Relaxed surfaces of CoNi3Si4 (P21/m)

Miller indices refer to the conventional cell with roughly a = 5.3 Å, b = 3.2 Å, c = 11.5 Å, beta = 90.1°. A slab's termination, or an adsorbate's site, needn't be the most stable one. Unless it was free, the lattice is the bulk crystal's, which may come from another functional.

A (012) slab (8 Co, 24 Ni and 32 Si atoms), relaxed in RPBE:
64
Lattice="5.2347 0 0 -0.0337 13.2526 0 0 0 24.47" pbc="T T F"
Si 1.658 5.57 7.239
Si 0.903 8.915 7.182
Si 1.666 12.236 7.247
Si 0.89 2.28 7.279
Co 0.024 0.302 7.938
Ni 2.638 3.609 7.903
Ni -0.014 6.939 7.924
Ni 2.6 10.242 7.946
Ni 2.571 0.938 8.138
Co 0.079 4.234 8.184
Ni 2.54 7.557 8.156
Ni 0.044 10.868 8.153
Si 4.27 2.269 8.846
Si 3.596 5.571 8.816
Si 4.265 8.91 8.83
Si 3.587 12.241 8.859
Si 0.938 0.835 9.919
Si 1.628 4.124 9.902
Si 0.953 7.459 9.925
Si 1.625 10.79 9.942
Ni 2.646 8.816 10.65
Co 5.183 12.137 10.621
Ni 2.652 2.16 10.675
Ni 5.18 5.49 10.656
Co 0.015 2.778 10.903
Ni 2.581 6.062 10.944
Ni 0.013 9.375 10.965
Ni 2.572 12.703 10.976
Si 4.34 0.806 11.749
Si 3.567 4.08 11.735
Si 4.253 7.418 11.748
Si 3.635 10.777 11.767
Si 1.566 2.475 12.703
Si 0.948 5.835 12.722
Si 1.634 9.173 12.735
Si 0.861 12.446 12.721
Ni 2.629 0.549 13.494
Ni 5.188 3.878 13.505
Ni 2.62 7.191 13.526
Co 5.186 10.475 13.567
Co 0.018 1.116 13.849
Ni 2.555 4.437 13.82
Ni 0.021 7.763 13.814
Ni 2.549 11.093 13.795
Si 3.576 2.462 14.528
Si 4.248 5.794 14.545
Si 3.573 9.128 14.568
Si 4.263 12.417 14.551
Si 1.614 1.012 15.611
Si 0.936 4.343 15.64
Si 0.931 10.984 15.624
Si 1.605 7.682 15.654
Ni 5.157 2.384 16.317
Ni 2.661 5.696 16.314
Co 5.122 9.018 16.286
Ni 2.63 12.315 16.332
Ni 2.601 3.011 16.524
Ni 5.215 6.314 16.546
Co 5.177 12.951 16.532
Ni 2.563 9.644 16.567
Si 3.535 1.017 17.223
Si 3.543 7.682 17.231
Si 4.311 10.972 17.191
Si 4.298 4.337 17.288

A (012) slab with O added as an adsorbate (16 Co, 48 Ni, 1 O and 64 Si atoms), relaxed in RPBE with the first 64 atoms held:
129
Lattice="10.4694 0 0 -0.0337 13.2526 0 0 0 24.47" pbc="T T F"
Si 0.903 8.915 5.932
Si 6.138 8.915 5.932
Si 0.89 2.28 6.029
Si 6.124 2.28 6.029
Si 1.658 5.57 5.989
Si 6.893 5.57 5.989
Si 1.666 12.236 5.997
Si 6.901 12.236 5.997
Co 0.024 0.302 6.688
Co 5.259 0.302 6.688
Ni 2.638 3.609 6.653
Ni 7.873 3.609 6.653
Ni -0.014 6.939 6.674
Ni 5.221 6.939 6.674
Ni 2.6 10.242 6.696
Ni 7.834 10.242 6.696
Ni 2.571 0.938 6.888
Ni 7.805 0.938 6.888
Co 0.079 4.234 6.934
Co 5.314 4.234 6.934
Ni 2.54 7.557 6.906
Ni 7.775 7.557 6.906
Ni 0.044 10.868 6.903
Ni 5.279 10.868 6.903
Si 4.27 2.269 7.596
Si 9.504 2.269 7.596
Si 3.596 5.571 7.566
Si 8.831 5.571 7.566
Si 4.265 8.91 7.58
Si 9.5 8.91 7.58
Si 3.587 12.241 7.609
Si 8.822 12.241 7.609
Si 0.938 0.835 8.669
Si 6.173 0.835 8.669
Si 1.628 4.124 8.652
Si 6.863 4.124 8.652
Si 0.953 7.459 8.675
Si 6.187 7.459 8.675
Si 1.625 10.79 8.692
Si 6.86 10.79 8.692
Ni 2.652 2.16 9.425
Ni 7.887 2.16 9.425
Ni 5.18 5.49 9.406
Ni 10.415 5.49 9.406
Ni 2.646 8.816 9.4
Ni 7.881 8.816 9.4
Co 5.183 12.137 9.371
Co 10.418 12.137 9.371
Co 0.015 2.778 9.653
Co 5.25 2.778 9.653
Ni 2.581 6.062 9.694
Ni 7.816 6.062 9.694
Ni 0.013 9.375 9.715
Ni 5.248 9.375 9.715
Ni 2.572 12.703 9.726
Ni 7.806 12.703 9.726
Si 4.34 0.806 10.499
Si 9.574 0.806 10.499
Si 3.567 4.08 10.485
Si 8.802 4.08 10.485
Si 4.253 7.418 10.498
Si 9.488 7.418 10.498
Si 3.635 10.777 10.517
Si 8.869 10.777 10.517
Si 1.567 2.476 11.458
Si 6.809 2.479 11.455
Si 0.949 5.834 11.474
Si 6.188 5.828 11.476
Si 1.64 9.181 11.487
Si 6.87 9.18 11.487
Si 0.861 12.449 11.471
Si 6.095 12.45 11.47
Ni 7.867 0.549 12.239
Ni 2.627 0.551 12.25
Ni 5.193 3.876 12.263
Ni 10.422 3.882 12.269
Ni 2.621 7.194 12.284
Ni 7.855 7.198 12.278
Co 5.187 10.479 12.319
Co 10.422 10.479 12.316
Ni 0.021 7.774 12.549
Ni 2.552 11.098 12.545
Ni 7.786 11.099 12.544
Co 0.019 1.117 12.596
Co 5.254 1.12 12.592
Ni 2.55 4.436 12.568
Ni 7.798 4.438 12.57
Ni 5.256 7.762 12.559
Si 3.573 2.463 13.273
Si 8.82 2.46 13.283
Si 4.251 5.787 13.295
Si 9.491 5.803 13.299
Si 3.577 9.134 13.326
Si 8.811 9.138 13.322
Si 4.266 12.424 13.306
Si 9.499 12.423 13.308
Si 1.604 1.017 14.377
Si 6.851 1.017 14.36
Si 0.897 4.335 14.425
Si 6.193 4.349 14.404
Si 1.599 7.688 14.409
Si 6.836 7.669 14.409
Si 0.935 10.988 14.379
Si 6.173 10.982 14.38
Ni 5.157 2.39 15.048
Ni 2.657 5.692 15.036
Co 5.126 9.017 15.046
Co 10.357 9.025 15.045
Ni 10.387 2.382 15.084
Ni 7.926 5.691 15.075
Ni 2.633 12.321 15.086
Ni 7.864 12.316 15.096
Ni 2.598 3.018 15.262
Ni 7.85 3.009 15.263
Ni -0.002 6.298 15.272
Ni 5.215 6.311 15.298
Ni 2.565 9.645 15.327
Ni 7.799 9.634 15.327
Co 10.413 12.939 15.292
Co 5.181 12.951 15.288
Si 8.796 7.654 15.921
Si 4.311 10.975 15.933
Si 9.544 10.971 15.94
Si 3.541 1.03 15.961
Si 8.777 1.025 15.951
Si 4.289 4.337 16.021
Si 3.54 7.672 15.959
Si 9.48 4.309 16.285
O 9.9 4.527 17.776

A (012) slab with O added as an adsorbate (16 Co, 48 Ni, 1 O and 64 Si atoms), relaxed in RPBE with the first 64 atoms held:
129
Lattice="10.4694 0 0 -0.0337 13.2526 0 0 0 24.47" pbc="T T F"
Si 0.903 8.915 5.932
Si 6.138 8.915 5.932
Si 0.89 2.28 6.029
Si 6.124 2.28 6.029
Si 1.658 5.57 5.989
Si 6.893 5.57 5.989
Si 1.666 12.236 5.997
Si 6.901 12.236 5.997
Co 0.024 0.302 6.688
Co 5.259 0.302 6.688
Ni 2.638 3.609 6.653
Ni 7.873 3.609 6.653
Ni -0.014 6.939 6.674
Ni 5.221 6.939 6.674
Ni 2.6 10.242 6.696
Ni 7.834 10.242 6.696
Ni 2.571 0.938 6.888
Ni 7.805 0.938 6.888
Co 0.079 4.234 6.934
Co 5.314 4.234 6.934
Ni 2.54 7.557 6.906
Ni 7.775 7.557 6.906
Ni 0.044 10.868 6.903
Ni 5.279 10.868 6.903
Si 4.27 2.269 7.596
Si 9.504 2.269 7.596
Si 3.596 5.571 7.566
Si 8.831 5.571 7.566
Si 4.265 8.91 7.58
Si 9.5 8.91 7.58
Si 3.587 12.241 7.609
Si 8.822 12.241 7.609
Si 0.938 0.835 8.669
Si 6.173 0.835 8.669
Si 1.628 4.124 8.652
Si 6.863 4.124 8.652
Si 0.953 7.459 8.675
Si 6.187 7.459 8.675
Si 1.625 10.79 8.692
Si 6.86 10.79 8.692
Ni 2.652 2.16 9.425
Ni 7.887 2.16 9.425
Ni 5.18 5.49 9.406
Ni 10.415 5.49 9.406
Ni 2.646 8.816 9.4
Ni 7.881 8.816 9.4
Co 5.183 12.137 9.371
Co 10.418 12.137 9.371
Co 0.015 2.778 9.653
Co 5.25 2.778 9.653
Ni 2.581 6.062 9.694
Ni 7.816 6.062 9.694
Ni 0.013 9.375 9.715
Ni 5.248 9.375 9.715
Ni 2.572 12.703 9.726
Ni 7.806 12.703 9.726
Si 4.34 0.806 10.499
Si 9.574 0.806 10.499
Si 3.567 4.08 10.485
Si 8.802 4.08 10.485
Si 4.253 7.418 10.498
Si 9.488 7.418 10.498
Si 3.635 10.777 10.517
Si 8.869 10.777 10.517
Si 1.58 2.467 11.451
Si 6.815 2.47 11.454
Si 0.951 5.843 11.474
Si 6.207 5.822 11.458
Si 1.637 9.196 11.497
Si 6.869 9.193 11.49
Si 0.864 12.46 11.482
Si 6.094 12.457 11.474
Ni 7.872 0.549 12.246
Ni 10.424 3.871 12.224
Ni 2.635 0.571 12.29
Ni 5.192 3.849 12.251
Ni 2.608 7.223 12.295
Ni 7.853 7.209 12.278
Co 5.183 10.495 12.322
Co 10.427 10.485 12.345
Ni 2.548 4.404 12.529
Ni 2.557 11.124 12.541
Co 0.03 1.123 12.61
Co 5.251 1.126 12.586
Ni 7.776 4.423 12.575
Ni 0.008 7.774 12.559
Ni 5.251 7.789 12.555
Ni 7.781 11.105 12.55
Si 4.285 5.77 13.136
Si 8.819 2.464 13.281
Si 9.474 5.78 13.259
Si 8.804 9.148 13.338
Si 4.277 12.435 13.332
Si 9.506 12.422 13.32
Si 3.597 2.477 13.36
Si 3.582 9.182 13.382
Si 6.846 0.977 14.359
Si 1.625 1.08 14.42
Si 0.931 4.303 14.351
Si 1.602 7.777 14.413
Si 6.837 7.756 14.41
Si 0.981 10.986 14.41
Si 6.149 10.951 14.413
Si 6.081 4.33 14.477
Ni 2.599 5.783 14.677
Ni 7.86 5.716 14.995
Ni 5.215 2.331 15.05
Ni 10.367 2.4 15.096
Ni 5.213 6.336 15.085
Co 5.065 8.997 15.141
Co 10.351 9.045 15.066
Ni 7.862 12.306 15.098
Ni 2.641 12.359 15.128
Ni 7.82 3.025 15.249
Ni 10.449 6.336 15.223
Co 5.18 12.917 15.333
Co 10.421 12.972 15.295
Ni 2.676 3.123 15.39
Ni 7.81 9.658 15.359
Ni 2.562 9.584 15.463
Si 9.563 10.997 15.944
Si 8.751 1.025 15.97
Si 3.586 1.083 15.986
Si 9.504 4.377 15.986
Si 8.777 7.674 15.961
Si 4.294 10.961 15.978
Si 3.54 7.497 16.101
Si 3.772 4.978 16.399
O 3.547 6.372 17.436

A (012) slab with O2H added as an adsorbate (16 Co, 1 H, 48 Ni, 2 O and 64 Si atoms), relaxed in RPBE with the first 64 atoms held:
131
Lattice="10.4694 0 0 -0.0337 13.2526 0 0 0 24.47" pbc="T T F"
Si 0.903 8.915 5.932
Si 6.138 8.915 5.932
Si 0.89 2.28 6.029
Si 6.124 2.28 6.029
Si 1.658 5.57 5.989
Si 6.893 5.57 5.989
Si 1.666 12.236 5.997
Si 6.901 12.236 5.997
Co 0.024 0.302 6.688
Co 5.259 0.302 6.688
Ni 2.638 3.609 6.653
Ni 7.873 3.609 6.653
Ni -0.014 6.939 6.674
Ni 5.221 6.939 6.674
Ni 2.6 10.242 6.696
Ni 7.834 10.242 6.696
Ni 2.571 0.938 6.888
Ni 7.805 0.938 6.888
Co 0.079 4.234 6.934
Co 5.314 4.234 6.934
Ni 2.54 7.557 6.906
Ni 7.775 7.557 6.906
Ni 0.044 10.868 6.903
Ni 5.279 10.868 6.903
Si 4.27 2.269 7.596
Si 9.504 2.269 7.596
Si 3.596 5.571 7.566
Si 8.831 5.571 7.566
Si 4.265 8.91 7.58
Si 9.5 8.91 7.58
Si 3.587 12.241 7.609
Si 8.822 12.241 7.609
Si 0.938 0.835 8.669
Si 6.173 0.835 8.669
Si 1.628 4.124 8.652
Si 6.863 4.124 8.652
Si 0.953 7.459 8.675
Si 6.187 7.459 8.675
Si 1.625 10.79 8.692
Si 6.86 10.79 8.692
Ni 2.652 2.16 9.425
Ni 7.887 2.16 9.425
Ni 5.18 5.49 9.406
Ni 10.415 5.49 9.406
Ni 2.646 8.816 9.4
Ni 7.881 8.816 9.4
Co 5.183 12.137 9.371
Co 10.418 12.137 9.371
Co 0.015 2.778 9.653
Co 5.25 2.778 9.653
Ni 2.581 6.062 9.694
Ni 7.816 6.062 9.694
Ni 0.013 9.375 9.715
Ni 5.248 9.375 9.715
Ni 2.572 12.703 9.726
Ni 7.806 12.703 9.726
Si 4.34 0.806 10.499
Si 9.574 0.806 10.499
Si 3.567 4.08 10.485
Si 8.802 4.08 10.485
Si 4.253 7.418 10.498
Si 9.488 7.418 10.498
Si 3.635 10.777 10.517
Si 8.869 10.777 10.517
Si 1.565 2.475 11.453
Si 6.8 2.476 11.45
Si 0.946 5.834 11.475
Si 6.183 5.836 11.471
Si 1.627 9.179 11.483
Si 6.872 9.179 11.492
Si 6.094 12.442 11.472
Si 0.859 12.451 11.471
Ni 2.63 0.551 12.243
Ni 7.862 0.554 12.242
Ni 5.188 3.879 12.254
Ni 10.424 3.881 12.263
Ni 2.616 7.194 12.285
Ni 7.856 7.195 12.281
Co 5.189 10.468 12.341
Co 10.418 10.481 12.314
Ni 2.548 11.101 12.542
Ni 7.786 11.099 12.544
Co 0.017 1.122 12.598
Co 5.254 1.12 12.601
Ni 2.553 4.438 12.572
Ni 7.791 4.441 12.566
Ni 0.022 7.761 12.565
Ni 5.256 7.758 12.557
Si 3.578 2.461 13.279
Si 8.809 2.463 13.28
Si 4.244 5.794 13.291
Si 9.483 5.799 13.3
Si 3.562 9.129 13.285
Si 8.814 9.134 13.327
Si 4.265 12.425 13.306
Si 9.496 12.426 13.306
Si 1.613 1.018 14.361
Si 6.851 1.016 14.365
Si 0.939 4.353 14.401
Si 6.173 4.35 14.388
Si 1.627 7.682 14.439
Si 6.829 7.701 14.41
Si 0.924 10.996 14.374
Si 6.178 10.997 14.386
Co 5.095 9.038 15.005
Co 10.363 9.023 15.045
Ni 5.159 2.391 15.076
Ni 10.392 2.393 15.065
Ni 2.665 5.704 15.066
Ni 7.89 5.71 15.056
Ni 2.634 12.321 15.076
Ni 7.872 12.324 15.092
Ni 2.602 3.011 15.274
Ni 7.837 3.02 15.275
Ni 5.202 6.329 15.283
Ni 10.448 6.324 15.298
Ni 2.566 9.65 15.268
Ni 7.803 9.651 15.324
Co 5.182 12.955 15.291
Co 10.415 12.956 15.289
Si 4.308 10.963 15.923
Si 3.536 1.018 15.973
Si 8.774 1.026 15.978
Si 9.529 4.35 16.042
Si 4.293 4.359 16.006
Si 8.776 7.69 15.986
Si 9.553 10.976 15.951
Si 3.573 7.704 16.107
O 3.246 7.498 17.774
O 2.801 8.784 18.397
H 1.864 8.557 18.562

A (012) slab with O2H added as an adsorbate (16 Co, 1 H, 48 Ni, 2 O and 64 Si atoms), relaxed in RPBE with the first 64 atoms held:
131
Lattice="10.4694 0 0 -0.0337 13.2526 0 0 0 24.47" pbc="T T F"
Si 0.903 8.915 5.932
Si 6.138 8.915 5.932
Si 0.89 2.28 6.029
Si 6.124 2.28 6.029
Si 1.658 5.57 5.989
Si 6.893 5.57 5.989
Si 1.666 12.236 5.997
Si 6.901 12.236 5.997
Co 0.024 0.302 6.688
Co 5.259 0.302 6.688
Ni 2.638 3.609 6.653
Ni 7.873 3.609 6.653
Ni -0.014 6.939 6.674
Ni 5.221 6.939 6.674
Ni 2.6 10.242 6.696
Ni 7.834 10.242 6.696
Ni 2.571 0.938 6.888
Ni 7.805 0.938 6.888
Co 0.079 4.234 6.934
Co 5.314 4.234 6.934
Ni 2.54 7.557 6.906
Ni 7.775 7.557 6.906
Ni 0.044 10.868 6.903
Ni 5.279 10.868 6.903
Si 4.27 2.269 7.596
Si 9.504 2.269 7.596
Si 3.596 5.571 7.566
Si 8.831 5.571 7.566
Si 4.265 8.91 7.58
Si 9.5 8.91 7.58
Si 3.587 12.241 7.609
Si 8.822 12.241 7.609
Si 0.938 0.835 8.669
Si 6.173 0.835 8.669
Si 1.628 4.124 8.652
Si 6.863 4.124 8.652
Si 0.953 7.459 8.675
Si 6.187 7.459 8.675
Si 1.625 10.79 8.692
Si 6.86 10.79 8.692
Ni 2.652 2.16 9.425
Ni 7.887 2.16 9.425
Ni 5.18 5.49 9.406
Ni 10.415 5.49 9.406
Ni 2.646 8.816 9.4
Ni 7.881 8.816 9.4
Co 5.183 12.137 9.371
Co 10.418 12.137 9.371
Co 0.015 2.778 9.653
Co 5.25 2.778 9.653
Ni 2.581 6.062 9.694
Ni 7.816 6.062 9.694
Ni 0.013 9.375 9.715
Ni 5.248 9.375 9.715
Ni 2.572 12.703 9.726
Ni 7.806 12.703 9.726
Si 4.34 0.806 10.499
Si 9.574 0.806 10.499
Si 3.567 4.08 10.485
Si 8.802 4.08 10.485
Si 4.253 7.418 10.498
Si 9.488 7.418 10.498
Si 3.635 10.777 10.517
Si 8.869 10.777 10.517
Si 1.564 2.477 11.453
Si 6.799 2.475 11.452
Si 0.947 5.835 11.472
Si 6.184 5.834 11.472
Si 1.635 9.181 11.486
Si 6.868 9.184 11.49
Si 0.858 12.447 11.473
Si 6.096 12.445 11.471
Ni 2.627 0.554 12.242
Ni 7.864 0.553 12.241
Ni 5.189 3.882 12.259
Ni 10.424 3.884 12.262
Ni 2.619 7.193 12.274
Ni 7.855 7.194 12.273
Co 5.184 10.48 12.335
Co 10.421 10.476 12.326
Ni 2.549 11.1 12.54
Ni 7.779 11.097 12.55
Co 0.018 1.12 12.598
Co 5.252 1.121 12.598
Ni 2.556 4.443 12.57
Ni 7.791 4.44 12.568
Ni 0.021 7.763 12.56
Ni 5.256 7.761 12.558
Si 3.575 2.465 13.278
Si 8.811 2.463 13.28
Si 4.248 5.798 13.301
Si 9.48 5.799 13.303
Si 3.574 9.13 13.307
Si 8.805 9.132 13.311
Si 4.264 12.424 13.297
Si 9.496 12.421 13.304
Si 1.617 1.006 14.362
Si 6.853 1.026 14.358
Si 0.938 4.349 14.397
Si 6.173 4.346 14.396
Si 1.605 7.689 14.407
Si 6.841 7.684 14.404
Si 0.946 11.003 14.385
Si 6.129 10.998 14.424
Co 5.123 9.013 15.008
Co 10.36 9.032 15.017
Ni 5.152 2.39 15.066
Ni 10.395 2.387 15.065
Ni 2.66 5.705 15.077
Ni 7.896 5.704 15.071
Ni 2.659 12.316 15.092
Ni 7.861 12.323 15.076
Ni 2.599 3.012 15.276
Ni 7.839 3.018 15.277
Ni 5.218 6.311 15.301
Ni 10.449 6.323 15.301
Ni 2.581 9.661 15.295
Ni 7.797 9.656 15.301
Co 5.182 12.963 15.252
Co 10.411 12.959 15.285
Si 3.555 7.71 15.948
Si 9.542 10.98 15.93
Si 3.537 1.006 15.964
Si 8.77 1.022 15.979
Si 4.296 4.338 16.035
Si 9.536 4.341 16.042
Si 8.78 7.702 15.98
Si 4.315 10.978 16.113
O 4.543 10.723 17.791
O 4.905 11.994 18.5
H 5.789 11.733 18.825

A (012) slab (6 Co, 18 Ni and 24 Si atoms), relaxed in RPBE:
48
Lattice="5.2347 0 0 -0.0337 13.2526 0 0 0 21.6211" pbc="T T F"
Si 1.668 5.599 7.24
Si 0.886 8.913 7.157
Si 0.891 2.27 7.286
Si 1.679 12.249 7.25
Co 0.031 0.311 7.941
Ni 2.638 3.614 7.875
Ni -0.018 6.954 7.92
Ni 2.593 10.243 7.919
Co 0.082 4.242 8.096
Ni 2.542 7.566 8.148
Ni 0.053 10.868 8.126
Ni 2.576 0.934 8.168
Si 3.608 5.569 8.801
Si 3.609 12.225 8.848
Si 4.271 2.299 8.871
Si 4.248 8.927 8.854
Si 0.927 0.834 9.931
Si 1.595 4.099 9.867
Si 0.952 7.48 9.916
Si 1.621 10.768 9.928
Ni 5.192 5.491 10.644
Ni 2.634 2.168 10.702
Ni 2.632 8.814 10.726
Co 5.188 12.116 10.664
Ni 2.569 6.06 10.895
Ni 2.567 12.706 10.919
Co 0.013 2.758 10.957
Ni 0.009 9.383 10.977
Si 4.308 0.788 11.69
Si 3.58 4.106 11.693
Si 4.249 7.394 11.705
Si 3.606 10.775 11.754
Si 0.93 12.575 12.75
Si 1.592 2.65 12.773
Si 0.953 5.947 12.767
Si 1.593 9.305 12.82
Ni 2.658 0.688 13.453
Ni 5.148 4.007 13.496
Ni 2.659 7.309 13.473
Co 5.119 10.632 13.526
Co 5.203 1.311 13.68
Ni 2.608 4.632 13.702
Ni -0.016 7.92 13.701
Ni 2.563 11.26 13.746
Si 4.31 12.604 14.335
Si 3.522 2.625 14.371
Si 3.533 9.275 14.381
Si 4.315 5.962 14.464

A (012) slab with H added as an adsorbate (6 Co, 1 H, 18 Ni and 24 Si atoms), relaxed in RPBE with the first 28 atoms held:
49
Lattice="5.2347 0 0 -0.0337 13.2526 0 0 0 21.6211" pbc="T T F"
Si 0.886 8.913 5.907
Si 0.891 2.27 6.036
Si 1.668 5.599 5.99
Si 1.679 12.249 6
Ni 2.638 3.614 6.625
Co 0.031 0.311 6.691
Ni -0.018 6.954 6.67
Ni 2.593 10.243 6.669
Co 0.082 4.242 6.846
Ni 2.576 0.934 6.918
Ni 2.542 7.566 6.898
Ni 0.053 10.868 6.876
Si 4.271 2.299 7.621
Si 3.608 5.569 7.551
Si 4.248 8.927 7.604
Si 3.609 12.225 7.598
Si 1.595 4.099 8.617
Si 0.927 0.834 8.681
Si 0.952 7.48 8.666
Si 1.621 10.768 8.678
Ni 5.192 5.491 9.394
Co 5.188 12.116 9.414
Ni 2.634 2.168 9.452
Ni 2.632 8.814 9.476
Ni 2.569 6.06 9.645
Co 0.013 2.758 9.707
Ni 0.009 9.383 9.727
Ni 2.567 12.706 9.669
Si 4.306 0.787 10.442
Si 3.573 4.101 10.424
Si 4.245 7.4 10.424
Si 3.611 10.783 10.506
Si 1.6 2.652 11.522
Si 0.949 5.955 11.547
Si 0.933 12.572 11.502
Si 1.611 9.309 11.565
Ni 2.658 0.69 12.212
Ni 5.148 4.009 12.202
Ni 2.686 7.303 12.242
Co 5.125 10.629 12.278
Co 5.206 1.312 12.428
Ni 2.614 4.629 12.436
Ni -0.012 7.93 12.39
Ni 2.569 11.257 12.503
Si 3.535 2.647 13.107
Si 3.545 9.259 13.117
Si 4.314 12.604 13.09
Si 4.306 5.938 13.275
H 4.726 6.011 14.719

A (012) slab with H added as an adsorbate (6 Co, 1 H, 18 Ni and 24 Si atoms), relaxed in RPBE with the first 28 atoms held:
49
Lattice="5.2347 0 0 -0.0337 13.2526 0 0 0 21.6211" pbc="T T F"
Si 0.886 8.913 5.907
Si 0.891 2.27 6.036
Si 1.668 5.599 5.99
Si 1.679 12.249 6
Ni 2.638 3.614 6.625
Co 0.031 0.311 6.691
Ni -0.018 6.954 6.67
Ni 2.593 10.243 6.669
Co 0.082 4.242 6.846
Ni 2.576 0.934 6.918
Ni 2.542 7.566 6.898
Ni 0.053 10.868 6.876
Si 4.271 2.299 7.621
Si 3.608 5.569 7.551
Si 4.248 8.927 7.604
Si 3.609 12.225 7.598
Si 1.595 4.099 8.617
Si 0.927 0.834 8.681
Si 0.952 7.48 8.666
Si 1.621 10.768 8.678
Ni 5.192 5.491 9.394
Co 5.188 12.116 9.414
Ni 2.634 2.168 9.452
Ni 2.632 8.814 9.476
Ni 2.569 6.06 9.645
Co 0.013 2.758 9.707
Ni 0.009 9.383 9.727
Ni 2.567 12.706 9.669
Si 3.582 4.106 10.444
Si 4.317 0.783 10.455
Si 4.25 7.394 10.454
Si 3.615 10.784 10.516
Si 1.579 2.647 11.523
Si 0.955 5.94 11.513
Si 0.917 12.555 11.483
Si 1.591 9.316 11.574
Ni 2.658 0.684 12.146
Ni 2.657 7.31 12.218
Ni 5.145 4.006 12.261
Co 5.12 10.631 12.299
Co 5.228 1.31 12.465
Ni 2.608 4.627 12.453
Ni -0.013 7.918 12.452
Ni 2.567 11.264 12.515
Si 3.517 2.609 13.115
Si 3.532 9.274 13.124
Si 4.305 12.612 13.132
Si 4.314 5.964 13.201
H 5.189 0.435 14.014

A (012) slab with OH added as an adsorbate (6 Co, 1 H, 18 Ni, 1 O and 24 Si atoms), relaxed in RPBE with the first 28 atoms held:
50
Lattice="5.2347 0 0 -0.0337 13.2526 0 0 0 21.6211" pbc="T T F"
Si 0.886 8.913 5.907
Si 0.891 2.27 6.036
Si 1.668 5.599 5.99
Si 1.679 12.249 6
Ni 2.638 3.614 6.625
Co 0.031 0.311 6.691
Ni -0.018 6.954 6.67
Ni 2.593 10.243 6.669
Co 0.082 4.242 6.846
Ni 2.576 0.934 6.918
Ni 2.542 7.566 6.898
Ni 0.053 10.868 6.876
Si 4.271 2.299 7.621
Si 3.608 5.569 7.551
Si 4.248 8.927 7.604
Si 3.609 12.225 7.598
Si 1.595 4.099 8.617
Si 0.927 0.834 8.681
Si 0.952 7.48 8.666
Si 1.621 10.768 8.678
Ni 5.192 5.491 9.394
Co 5.188 12.116 9.414
Ni 2.634 2.168 9.452
Ni 2.632 8.814 9.476
Ni 2.569 6.06 9.645
Co 0.013 2.758 9.707
Ni 0.009 9.383 9.727
Ni 2.567 12.706 9.669
Si 4.307 0.791 10.446
Si 3.582 4.106 10.441
Si 4.246 7.398 10.446
Si 3.602 10.772 10.472
Si 1.589 2.645 11.527
Si 0.958 5.956 11.515
Si 0.922 12.579 11.499
Si 1.614 9.309 11.601
Ni 2.659 0.685 12.208
Ni 5.15 4.012 12.25
Ni 2.662 7.326 12.216
Co 5.094 10.626 12.244
Co 5.202 1.301 12.442
Ni 2.607 4.631 12.449
Ni 5.208 7.934 12.432
Ni 2.563 11.262 12.431
Si 3.523 2.624 13.113
Si 4.306 12.572 13.074
Si 4.309 5.986 13.174
Si 3.56 9.281 13.294
O 3.205 9.353 14.93
H 2.55 8.712 15.249
